Relaxed surfaces of As2CoTiO6 (C2/c)

Miller indices refer to the conventional cell with roughly a = 9.6 Å, b = 6.0 Å, c = 9.2 Å, beta = 101.5°. A slab's termination, or an adsorbate's site, needn't be the most stable one. Unless it was free, the lattice is the bulk crystal's, which may come from another functional.

A (010) slab with CO added as an adsorbate (16 As, 1 C, 8 Co, 49 O and 8 Ti atoms), relaxed in r2SCAN+U with the first 26 atoms held:
82
Lattice="9.2982 0 0 1.9551 9.3125 0 0 0 26.6043" pbc="T T F"
As 4.249 6.385 5.637
As 2.328 2.988 5.664
O 1.687 1.507 6.048
O 4.867 7.877 6.012
O 3.946 3.044 6.198
O 2.637 6.298 6.185
Co 2.302 0.025 7.199
O 6.242 4.018 7.456
O 9.667 5.286 7.456
Ti 5.113 2.74 7.747
Ti 1.483 6.579 7.747
O 3.85 0.933 8.052
Co 7.954 4.652 8.127
O 2.745 8.38 8.06
As 8.175 1.376 8.354
O 6.422 1.499 8.381
O 9.465 7.811 8.37
As 7.711 7.931 8.351
O 8.681 3.033 9.022
O 7.218 6.27 9.018
O 4.041 3.165 9.255
O 2.553 6.149 9.258
O 1.714 1.604 9.373
O 4.885 7.693 9.376
As 3.447 1.418 9.691
As 3.155 7.892 9.697
O 8.43 0.833 10.075
O 7.463 8.47 10.074
Co 3.297 4.656 10.38
Ti 9.711 2.331 10.554
Ti 6.185 6.968 10.553
O 1.603 3.801 11.085
O 4.997 5.497 11.086
Co 8.924 9.306 11.133
As 6.685 3.156 11.414
As 9.214 6.142 11.412
O 8.392 3.061 11.828
O 7.506 6.235 11.826
O 6.075 1.531 12.014
O 9.822 7.768 12.011
O 1.429 1.531 12.142
O 5.175 7.768 12.143
O 3.743 3.063 12.33
O 2.857 6.237 12.326
As 2.036 3.158 12.742
As 4.564 6.142 12.743
Co 4.278 9.306 13.023
O 6.252 3.802 13.07
O 9.646 5.497 13.069
Ti 5.062 2.332 13.604
Ti 1.538 6.968 13.601
Co 7.948 4.651 13.773
O 3.783 0.831 14.083
O 2.818 8.467 14.08
As 8.096 1.414 14.462
As 7.803 7.888 14.461
O 6.365 1.607 14.781
O 9.535 7.695 14.778
O 8.695 3.16 14.898
O 7.205 6.143 14.897
O 4.03 3.032 15.137
O 2.568 6.267 15.135
As 3.529 1.372 15.805
O 1.776 1.495 15.78
O 4.822 7.804 15.782
As 3.068 7.926 15.803
Co 3.299 4.649 16.03
O 8.502 0.927 16.098
O 7.398 8.371 16.099
Ti 9.761 2.733 16.41
Ti 6.136 6.568 16.408
O 1.587 4.017 16.706
O 5.014 5.281 16.698
Co 8.929 9.303 16.956
O 8.588 3.03 17.954
O 7.3 6.273 17.962
O 6.351 1.463 18.114
O 9.549 7.828 18.115
As 6.962 2.964 18.469
As 8.925 6.336 18.481
C 7.544 4.352 21.853
O 7.674 5.468 21.933

A (010) slab with CO added as an adsorbate (16 As, 1 C, 8 Co, 49 O and 8 Ti atoms), relaxed in r2SCAN+U with the first 26 atoms held:
82
Lattice="9.2982 0 0 1.9551 9.3125 0 0 0 26.6043" pbc="T T F"
As 4.249 6.385 5.637
As 2.328 2.988 5.664
O 1.687 1.507 6.048
O 4.867 7.877 6.012
O 3.946 3.044 6.198
O 2.637 6.298 6.185
Co 2.302 0.025 7.199
O 6.242 4.018 7.456
O 9.667 5.286 7.456
Ti 5.113 2.74 7.747
Ti 1.483 6.579 7.747
O 3.85 0.933 8.052
Co 7.954 4.652 8.127
O 2.745 8.38 8.06
As 8.175 1.376 8.354
O 6.422 1.499 8.381
O 9.465 7.811 8.37
As 7.711 7.931 8.351
O 8.681 3.033 9.022
O 7.218 6.27 9.018
O 4.041 3.165 9.255
O 2.553 6.149 9.258
O 1.714 1.604 9.373
O 4.885 7.693 9.376
As 3.447 1.418 9.691
As 3.155 7.892 9.697
O 8.429 0.833 10.077
O 7.462 8.473 10.073
Co 3.291 4.655 10.38
Ti 9.714 2.326 10.554
Ti 6.183 6.964 10.554
O 1.599 3.8 11.088
O 4.99 5.495 11.08
Co 8.921 9.308 11.133
As 6.7 3.18 11.407
As 9.206 6.143 11.425
O 8.4 3.058 11.835
O 7.5 6.241 11.821
O 6.065 1.549 11.996
O 9.806 7.772 12.03
O 1.436 1.526 12.143
O 5.172 7.761 12.14
O 3.741 3.079 12.332
O 2.847 6.24 12.328
As 2.034 3.156 12.745
As 4.559 6.135 12.742
Co 4.296 9.299 13.022
O 6.266 3.811 13.067
O 9.637 5.499 13.085
Ti 5.081 2.336 13.574
Ti 1.533 6.969 13.609
Co 7.98 4.593 13.817
O 3.797 0.848 14.074
O 2.829 8.454 14.071
As 8.067 1.35 14.433
As 7.758 7.813 14.517
O 6.348 1.602 14.761
O 9.522 7.697 14.806
O 8.697 3.062 14.912
O 7.219 6.067 14.919
O 2.566 6.242 15.121
O 4.029 3.042 15.158
O 4.922 7.684 15.584
O 1.848 1.445 15.844
As 3.614 1.377 15.8
As 3.193 7.869 15.757
O 8.516 0.837 16.049
Co 3.237 4.632 16.063
O 7.441 8.263 16.194
Ti 9.777 2.592 16.413
Ti 6.172 6.459 16.494
O 1.481 4.009 16.702
O 4.915 5.305 16.807
Co 9.234 8.834 16.893
O 7.579 5.803 17.745
O 9.907 7.237 17.814
O 8.832 2.622 18.116
As 9.219 5.776 18.235
C 5.583 7.785 18.347
O 6.822 0.776 18.398
As 7.33 2.284 18.847
O 5.301 8.491 19.173

A (010) slab with CO added as an adsorbate (16 As, 1 C, 8 Co, 49 O and 8 Ti atoms), relaxed in r2SCAN+U with the first 26 atoms held:
82
Lattice="9.2982 0 0 1.9551 9.3125 0 0 0 26.6043" pbc="T T F"
As 4.249 6.385 5.637
As 2.328 2.988 5.664
O 1.687 1.507 6.048
O 4.867 7.877 6.012
O 3.946 3.044 6.198
O 2.637 6.298 6.185
Co 2.302 0.025 7.199
O 6.242 4.018 7.456
O 9.667 5.286 7.456
Ti 5.113 2.74 7.747
Ti 1.483 6.579 7.747
O 3.85 0.933 8.052
Co 7.954 4.652 8.127
O 2.745 8.38 8.06
As 8.175 1.376 8.354
O 6.422 1.499 8.381
O 9.465 7.811 8.37
As 7.711 7.931 8.351
O 8.681 3.033 9.022
O 7.218 6.27 9.018
O 4.041 3.165 9.255
O 2.553 6.149 9.258
O 1.714 1.604 9.373
O 4.885 7.693 9.376
As 3.447 1.418 9.691
As 3.155 7.892 9.697
O 8.429 0.834 10.077
O 7.462 8.473 10.073
Co 3.292 4.656 10.38
Ti 9.714 2.327 10.553
Ti 6.183 6.965 10.554
O 1.599 3.801 11.087
O 4.99 5.496 11.08
Co 8.921 9.308 11.133
As 6.7 3.178 11.408
As 9.206 6.143 11.426
O 8.399 3.058 11.836
O 7.5 6.241 11.823
O 6.066 1.548 11.997
O 9.806 7.773 12.029
O 1.435 1.527 12.143
O 5.172 7.763 12.139
O 3.741 3.081 12.332
O 2.847 6.244 12.327
As 2.033 3.157 12.744
As 4.558 6.138 12.742
Co 4.293 9.3 13.021
O 6.265 3.81 13.069
O 9.637 5.5 13.086
Ti 5.079 2.339 13.576
Ti 1.533 6.974 13.609
Co 7.978 4.598 13.817
O 3.795 0.846 14.07
O 2.825 8.457 14.073
As 8.066 1.352 14.435
As 7.758 7.815 14.52
O 6.347 1.601 14.763
O 9.52 7.696 14.804
O 8.693 3.067 14.912
O 7.215 6.069 14.924
O 2.567 6.244 15.12
O 4.03 3.039 15.155
O 4.917 7.69 15.588
As 3.607 1.372 15.795
O 1.842 1.45 15.832
As 3.188 7.871 15.762
O 8.511 0.841 16.053
Co 3.242 4.634 16.057
O 7.439 8.266 16.196
Ti 9.778 2.604 16.409
Ti 6.165 6.465 16.493
O 1.491 4.007 16.694
O 4.92 5.302 16.801
Co 9.217 8.861 16.909
O 7.571 5.814 17.757
O 9.885 7.265 17.836
O 8.822 2.645 18.107
As 9.204 5.804 18.263
O 6.792 0.817 18.394
C 5.649 7.791 18.38
As 7.302 2.334 18.813
O 5.474 8.488 19.243

A (010) slab with H2O added as an adsorbate (16 As, 8 Co, 2 H, 49 O and 8 Ti atoms), relaxed in r2SCAN+U with the first 26 atoms held:
83
Lattice="9.2982 0 0 1.9551 9.3125 0 0 0 26.6043" pbc="T T F"
As 4.249 6.385 5.637
As 2.328 2.988 5.664
O 1.687 1.507 6.048
O 4.867 7.877 6.012
O 3.946 3.044 6.198
O 2.637 6.298 6.185
Co 2.302 0.025 7.199
O 6.242 4.018 7.456
O 9.667 5.286 7.456
Ti 5.113 2.74 7.747
Ti 1.483 6.579 7.747
O 3.85 0.933 8.052
Co 7.954 4.652 8.127
O 2.745 8.38 8.06
As 8.175 1.376 8.354
O 6.422 1.499 8.381
O 9.465 7.811 8.37
As 7.711 7.931 8.351
O 8.681 3.033 9.022
O 7.218 6.27 9.018
O 4.041 3.165 9.255
O 2.553 6.149 9.258
O 1.714 1.604 9.373
O 4.885 7.693 9.376
As 3.447 1.418 9.691
As 3.155 7.892 9.697
O 8.429 0.832 10.076
O 7.463 8.472 10.074
Co 3.292 4.656 10.38
Ti 9.713 2.327 10.552
Ti 6.182 6.966 10.555
Co 6.963 0.001 11.135
O 1.596 3.804 11.086
O 4.988 5.5 11.083
As 6.703 3.192 11.406
As 9.205 6.149 11.438
O 8.399 3.057 11.834
O 7.496 6.244 11.829
O 6.061 1.561 11.991
O 9.803 7.78 12.038
O 1.435 1.529 12.141
O 5.171 7.767 12.139
O 3.738 3.09 12.329
O 2.847 6.249 12.335
As 2.029 3.161 12.742
As 4.559 6.142 12.746
Co 4.29 9.301 13.019
O 6.266 3.82 13.068
O 9.634 5.507 13.097
Ti 5.079 2.349 13.565
Ti 1.537 6.984 13.617
Co 7.97 4.618 13.831
O 3.789 0.859 14.068
O 2.829 8.46 14.079
As 8.061 1.356 14.425
As 7.749 7.817 14.532
O 6.345 1.614 14.756
O 9.52 7.708 14.807
O 8.688 3.073 14.91
O 7.219 6.08 14.955
O 2.565 6.248 15.13
O 4.023 3.05 15.155
O 4.926 7.678 15.584
As 3.6 1.39 15.787
O 1.836 1.467 15.833
As 3.203 7.872 15.771
O 8.513 0.845 16.042
Co 3.229 4.638 16.068
O 7.46 8.288 16.206
Ti 9.763 2.606 16.405
Ti 6.147 6.466 16.533
O 1.466 4.021 16.712
O 4.919 5.286 16.809
Co 9.272 8.811 16.883
O 7.588 5.775 17.775
O 9.912 7.209 17.81
H 6.285 8.556 17.953
O 8.769 2.636 18.083
As 9.234 5.745 18.24
O 5.789 7.779 18.264
O 6.771 0.765 18.37
As 7.219 2.324 18.715
H 6.32 7.407 18.979

A (010) slab with H2O added as an adsorbate (16 As, 8 Co, 2 H, 49 O and 8 Ti atoms), relaxed in r2SCAN+U with the first 26 atoms held:
83
Lattice="9.2982 0 0 1.9551 9.3125 0 0 0 26.6043" pbc="T T F"
As 4.249 6.385 5.637
As 2.328 2.988 5.664
O 1.687 1.507 6.048
O 4.867 7.877 6.012
O 3.946 3.044 6.198
O 2.637 6.298 6.185
Co 2.302 0.025 7.199
O 6.242 4.018 7.456
O 9.667 5.286 7.456
Ti 5.113 2.74 7.747
Ti 1.483 6.579 7.747
O 3.85 0.933 8.052
Co 7.954 4.652 8.127
O 2.745 8.38 8.06
As 8.175 1.376 8.354
O 6.422 1.499 8.381
O 9.465 7.811 8.37
As 7.711 7.931 8.351
O 8.681 3.033 9.022
O 7.218 6.27 9.018
O 4.041 3.165 9.255
O 2.553 6.149 9.258
O 1.714 1.604 9.373
O 4.885 7.693 9.376
As 3.447 1.418 9.691
As 3.155 7.892 9.697
O 8.429 0.834 10.077
O 7.463 8.473 10.073
Co 3.292 4.657 10.38
Ti 9.715 2.327 10.552
Ti 6.183 6.965 10.555
O 1.599 3.801 11.086
O 4.99 5.495 11.08
Co 8.922 9.307 11.134
As 6.704 3.185 11.407
As 9.205 6.144 11.434
O 8.401 3.058 11.835
O 7.497 6.243 11.826
O 6.065 1.552 11.995
O 9.805 7.774 12.035
O 1.435 1.529 12.144
O 5.169 7.763 12.137
O 3.74 3.082 12.331
O 2.846 6.238 12.329
As 2.031 3.16 12.743
As 4.558 6.137 12.743
Co 4.292 9.299 13.02
O 6.267 3.814 13.068
O 9.633 5.501 13.093
Ti 5.082 2.34 13.566
Ti 1.539 6.974 13.616
Co 7.972 4.609 13.832
O 3.797 0.846 14.069
O 2.831 8.449 14.072
As 8.062 1.351 14.421
As 7.751 7.805 14.532
O 6.348 1.61 14.759
O 9.521 7.694 14.809
O 8.693 3.064 14.906
O 7.221 6.069 14.959
O 2.568 6.238 15.124
O 4.022 3.04 15.154
O 4.93 7.663 15.569
As 3.601 1.381 15.786
O 1.839 1.454 15.82
As 3.211 7.862 15.765
O 8.518 0.837 16.036
Co 3.23 4.628 16.066
O 7.465 8.287 16.201
Ti 9.767 2.59 16.403
Ti 6.145 6.452 16.533
O 1.47 4.004 16.708
O 4.917 5.274 16.814
Co 9.282 8.8 16.876
O 7.59 5.776 17.768
O 9.918 7.195 17.8
H 6.308 8.559 17.849
O 8.788 2.612 18.092
As 9.235 5.737 18.239
O 5.8 7.818 18.227
O 6.791 0.744 18.374
As 7.246 2.295 18.742
H 6.335 7.494 18.961

A (010) slab (16 As, 8 Co, 48 O and 8 Ti atoms), relaxed in r2SCAN+U with the first 26 atoms held:
80
Lattice="9.2982 0 0 1.9551 9.3125 0 0 0 26.6043" pbc="T T F"
As 4.249 6.385 5.637
As 2.328 2.988 5.664
O 1.687 1.507 6.048
O 4.867 7.877 6.012
O 3.946 3.044 6.198
O 2.637 6.298 6.185
Co 2.302 0.025 7.199
O 6.242 4.018 7.456
O 9.667 5.286 7.456
Ti 5.113 2.74 7.747
Ti 1.483 6.579 7.747
O 3.85 0.933 8.052
Co 7.954 4.652 8.127
O 2.745 8.38 8.06
As 8.175 1.376 8.354
O 6.422 1.499 8.381
O 9.465 7.811 8.37
As 7.711 7.931 8.351
O 8.681 3.033 9.022
O 7.218 6.27 9.018
O 4.041 3.165 9.255
O 2.553 6.149 9.258
O 1.714 1.604 9.373
O 4.885 7.693 9.376
As 3.447 1.418 9.691
As 3.155 7.892 9.697
O 8.43 0.832 10.075
O 7.463 8.47 10.074
Co 3.297 4.656 10.38
Ti 9.711 2.331 10.554
Ti 6.186 6.968 10.553
O 1.604 3.8 11.085
O 4.997 5.496 11.085
Co 8.926 9.303 11.133
As 6.685 3.156 11.414
As 9.211 6.139 11.412
O 8.393 3.062 11.828
O 7.504 6.237 11.826
O 6.078 1.529 12.015
O 9.823 7.765 12.011
O 1.426 1.529 12.143
O 5.172 7.768 12.142
O 3.744 3.059 12.33
O 2.857 6.23 12.327
As 2.036 3.156 12.742
As 4.565 6.141 12.742
Co 4.278 9.306 13.023
O 6.252 3.801 13.07
O 9.644 5.495 13.07
Ti 5.063 2.329 13.601
Ti 1.537 6.963 13.601
Co 7.949 4.645 13.778
O 3.786 0.826 14.081
O 2.819 8.462 14.08
As 8.095 1.408 14.463
As 7.804 7.883 14.465
O 6.365 1.605 14.783
O 9.537 7.691 14.779
O 8.696 3.153 14.898
O 7.209 6.137 14.905
O 4.031 3.028 15.135
O 2.569 6.262 15.136
As 3.533 1.368 15.802
O 1.779 1.489 15.778
O 4.823 7.801 15.783
As 3.069 7.921 15.802
Co 3.301 4.644 16.03
O 8.502 0.923 16.102
O 7.401 8.369 16.103
Ti 9.765 2.726 16.409
Ti 6.135 6.565 16.412
O 1.588 4.011 16.703
O 5.014 5.279 16.701
Co 8.931 9.299 16.963
O 8.6 3.024 17.961
O 7.291 6.276 17.972
O 6.36 1.456 18.131
O 9.542 7.827 18.132
As 6.985 2.948 18.5
As 8.905 6.345 18.516
